Relaxed crystal structures

PaTe (Pm-3m), relaxed in r2SCAN+rVV10:
{"group": "Pm-3m", "cell": {"a": 3.761}, "sites": [["Pa", "1a", 0, 0, 0], ["Te", "1b", 0.5, 0.5, 0.5]]}

PaTe (Pm-3m), no spin, relaxed in r2SCAN+rVV10:
{"group": "Pm-3m", "cell": {"a": 3.713}, "sites": [["Pa", "1a", 0, 0, 0], ["Te", "1b", 0.5, 0.5, 0.5]]}

ThTe (P-6m2), relaxed in r2SCAN+rVV10:
{"group": "P-6m2", "cell": {"a": 4.069, "c": 4.397}, "sites": [["Th", "1a", 0, 0, 0], ["Te", "1d", "1/3", "2/3", 0.5]]}

AcTe (Pm-3m), relaxed in r2SCAN+rVV10:
{"group": "Pm-3m", "cell": {"a": 4.062}, "sites": [["Ac", "1a", 0, 0, 0], ["Te", "1b", 0.5, 0.5, 0.5]]}

AcTe (Pm-3m), relaxed in LDA:
{"group": "Pm-3m", "cell": {"a": 3.971}, "sites": [["Ac", "1a", 0, 0, 0], ["Te", "1b", 0.5, 0.5, 0.5]]}
